Relaxed structures from a DFT study of the recoil ejection of C from the surface of bare WC(0001), ending in W

They can include metastable forms, forms that only their symmetry keeps from distorting, and reference structures, such as a clean host or a free molecule. Many lattices were held, and may come from another functional. Learned potentials proposed many of the starting structures, and made any amorphous part.

A slab (36 C and 48 W atoms), relaxed in r2SCAN with the first 36 atoms held:
84
Lattice="10.0705 0 0 -5.0353 8.7214 0 0 0 22.5" pbc="T T F"
W 0 0 2
W 5.035 0 2
W 2.518 1.454 2
W 7.553 1.454 2
W 0 2.907 2
W 5.035 2.907 2
W -2.518 4.361 2
W 2.518 4.361 2
W 0 5.814 2
W 5.035 5.814 2
W -2.518 7.268 2
W 2.518 7.268 2
C 1.679 0 3.416
C 6.714 0 3.416
C -0.839 1.454 3.416
C 4.196 1.454 3.416
C 1.678 2.907 3.416
C 6.714 2.907 3.416
C -0.839 4.361 3.416
C 4.196 4.361 3.416
C -3.357 5.814 3.416
C 1.678 5.814 3.416
C -0.839 7.268 3.416
C 4.196 7.268 3.416
W 0 0 4.833
W 5.035 0 4.833
W 2.518 1.454 4.833
W 7.553 1.454 4.833
W 0 2.907 4.833
W 5.035 2.907 4.833
W -2.518 4.361 4.833
W 2.518 4.361 4.833
W 0 5.814 4.833
W 5.035 5.814 4.833
W -2.518 7.268 4.833
W 2.518 7.268 4.833
C 1.679 0 6.253
C 6.714 0 6.253
C -0.839 1.454 6.253
C 4.196 1.454 6.253
C 1.679 2.907 6.253
C 6.714 2.907 6.253
C -0.839 4.361 6.253
C 4.196 4.361 6.253
C -3.357 5.815 6.253
C 1.679 5.815 6.253
C -0.839 7.268 6.253
C 4.196 7.268 6.253
W 0 0.001 7.671
W 5.036 0 7.671
W 2.518 1.454 7.671
W 7.553 1.454 7.671
W 0 2.908 7.671
W 5.036 2.908 7.671
W -2.517 4.361 7.671
W 2.518 4.361 7.671
W 0 5.815 7.671
W 5.036 5.815 7.671
W -2.517 7.268 7.671
W 2.518 7.268 7.671
C 4.195 1.453 9.107
C 9.231 1.453 9.107
C 1.678 2.906 9.107
C 6.713 2.906 9.107
C -0.84 4.36 9.107
C 4.196 4.36 9.107
C 1.678 5.813 9.107
C 6.713 5.813 9.107
C -0.84 7.267 9.107
C 4.195 7.267 9.107
C -3.357 8.72 9.107
C 1.678 8.72 9.107
W 0 0 10.458
W 5.035 0 10.458
W 2.518 1.454 10.457
W 7.553 1.454 10.457
W 0 2.907 10.457
W 5.035 2.907 10.457
W -2.518 4.361 10.458
W 2.518 4.361 10.458
W 0 5.814 10.457
W 5.035 5.814 10.457
W -2.518 7.268 10.457
W 2.518 7.268 10.457
